Relaxed point defects in Ga2Si2O7 (P21/c)

Each is one defect in a periodic cell, named by the atoms that it adds and removes. Nearby atoms may have rearranged, and its site needn't be the most stable one. Unless it was free, the lattice is the bulk crystal's, which may come from another functional.

One O vacancy (Ga16O55Si16), relaxed in r2SCAN:
87
Lattice="-8.2912 0 -5.4146 1.1884 -9.4138 -5.3958 -1.1884 -9.4138 5.3958" pbc="T T T"
O -6.973 -7.423 -9.133
O -6.429 -9.507 -7.272
Ga -6.2 -7.701 -7.343
O -3.643 -11.366 -7.103
O -7.589 -16.019 -6.426
O -7.583 -6.703 -6.428
Si -7.367 -10.381 -6.321
Si -2.606 -10.36 -6.317
O -4.859 -14.198 -6.198
Ga -4.992 -12.375 -6.237
O -4.76 -4.81 -6.154
O -6.399 -11.38 -5.417
O -1.626 -11.314 -5.394
O -8.273 -9.436 -5.393
O -3.533 -9.415 -5.412
O -5.456 -7.521 -5.426
Ga -6.903 -15.556 -4.589
O -2.323 -14.042 -4.594
Ga -6.809 -6.442 -4.614
Ga -2.074 -6.443 -4.594
O -7.044 -4.635 -4.61
O -2.325 -4.646 -4.554
Si -4.476 -8.478 -4.509
Si 0.293 -8.439 -4.49
O -4.248 -12.15 -4.402
O -4.25 -2.73 -4.382
Si -7.934 -13.356 -3.713
O -3.45 -7.462 -3.722
O -8.182 -7.448 -3.719
Si -3.224 -13.162 -3.613
O -5.403 -9.37 -3.562
Si -3.235 -3.753 -3.591
Si -7.948 -3.74 -3.644
O -5.413 -18.712 -3.522
Ga -5.634 -11.17 -3.512
Ga -0.875 -11.116 -3.51
O -0.63 -9.316 -3.515
Ga -5.609 -1.688 -3.528
O -6.892 -12.415 -2.8
O -6.057 -15.974 -2.705
O -4.148 -14.092 -2.683
O 0.589 -14.089 -2.72
O -2.228 -12.214 -2.702
O -6.067 -6.6 -2.707
O -1.336 -6.627 -2.698
O -4.18 -4.664 -2.657
O 0.557 -4.72 -2.681
O -6.947 -2.798 -2.724
O -2.216 -2.82 -2.681
Ga -2.657 -17.106 -1.915
O -7.625 -9.484 -1.889
O -2.936 -9.508 -1.882
Ga -7.417 -7.67 -1.863
Ga -2.688 -7.711 -1.907
O -2.881 -0.076 -1.896
Si -5.05 -15.068 -1.774
Si -0.333 -15.051 -1.828
Si -5.093 -5.653 -1.774
Si -0.34 -5.693 -1.771
O -4.891 -11.377 -1.675
O -0.124 -11.368 -1.695
O -4.011 -16.091 -1.024
O -4.04 -6.665 -1.018
Si -8.555 -10.364 -0.929
Si -3.86 -10.359 -0.889
O -1.23 -14.188 -0.827
Ga -6.227 -12.438 -0.807
Ga -1.495 -12.387 -0.821
O -1.247 -4.813 -0.786
Ga -1.465 -3.004 -0.802
O -1.899 -16.919 -0.019
O -7.558 -11.321 -0.019
O -2.836 -11.309 0.015
O -9.475 -9.409 -0.028
O -4.793 -9.38 -0.016
O -1.919 -7.546 -0.012
O -6.705 -7.422 0.013
Ga -3.255 -6.428 0.782
Si -0.912 -8.477 0.918
Si -5.708 -8.398 0.893
O -0.67 -12.247 0.982
O -0.69 -2.721 1.002
O -4.63 -7.428 1.672
Ga -2.02 -11.184 1.894
O -1.812 -9.373 1.889
O -2.5 -6.602 2.664
O -1.277 -11.398 3.711
